Relaxed structures: I4/mmm Mn2Au(103) on Im-3m W(110)

1 cell of Mn2Au(103) on 3 of W(110), with [010] along [001]; the film is strained by +2.8% and −4.5% in the plane and +0.9% along its normal. The learned potential PET-MAD placed the film on the substrate, for up to three pairs of terminations. DFT then relaxed up to 6 Å on each side of the interface, with the rest of the substrate held and the rest of the film rigid, and the same atoms of each slab alone.

The interface (6 Au, 12 Mn and 18 W atoms), relaxed in r2SCAN+rVV10:
36
Lattice="1.8238 2.5792 0 -6.3832 2.5792 0 0 0 38.4" pbc="T T F"
W -1.823 1.292 7.177
W 0.913 1.292 7.177
W -2.735 3.872 7.177
W 0.001 0.001 9.328
W -3.646 2.58 9.328
W -0.911 2.58 9.328
W -1.824 1.29 11.556
W 0.912 1.29 11.556
W -2.736 3.869 11.556
W -0.005 0.004 13.786
W -3.653 2.583 13.787
W -0.916 2.583 13.785
W -1.831 1.295 16.019
W 0.899 1.299 16.019
W -2.744 3.875 16.003
W -0.015 0.012 18.227
W -3.665 2.592 18.188
W -0.929 2.591 18.243
Mn -1.81 1.28 20.443
Mn 0.852 1.333 20.451
Au -2.79 3.908 20.47
Mn -3.326 2.352 22.64
Au -0.594 2.355 22.631
Mn -4.234 4.928 22.607
Mn -1.175 0.831 24.8
Au -4.813 3.404 24.788
Mn -2.074 3.401 24.771
Mn 0.108 1.858 26.941
Au -2.637 1.865 26.954
Mn -3.558 4.451 26.968
Au -0.524 0.371 29.118
Mn -4.162 2.943 29.105
Mn -1.446 2.957 29.131
Mn -2.05 1.449 31.269
Mn 0.667 1.463 31.295
Au -2.971 4.035 31.282

The strained slab of I4/mmm Mn2Au(103) alone (6 Au and 12 Mn atoms), relaxed in r2SCAN+rVV10:
18
Lattice="1.8238 2.5792 0 -6.3832 2.5792 0 0 0 24" pbc="T T F"
Mn -1.833 1.304 6.527
Mn -5.461 3.869 6.57
Au -2.75 3.887 6.596
Au -0.623 2.383 8.742
Mn -4.275 4.965 8.731
Mn -3.38 2.398 8.76
Mn -1.244 0.887 10.933
Au -4.882 3.459 10.915
Mn -2.139 3.454 10.899
Mn -0.007 1.947 13.069
Au -2.752 1.954 13.082
Mn -3.673 4.54 13.095
Au -0.639 0.46 15.245
Mn -4.277 3.032 15.232
Mn -1.56 3.046 15.259
Mn -2.164 1.538 17.396
Mn 0.552 1.551 17.422
Au -3.086 4.124 17.409
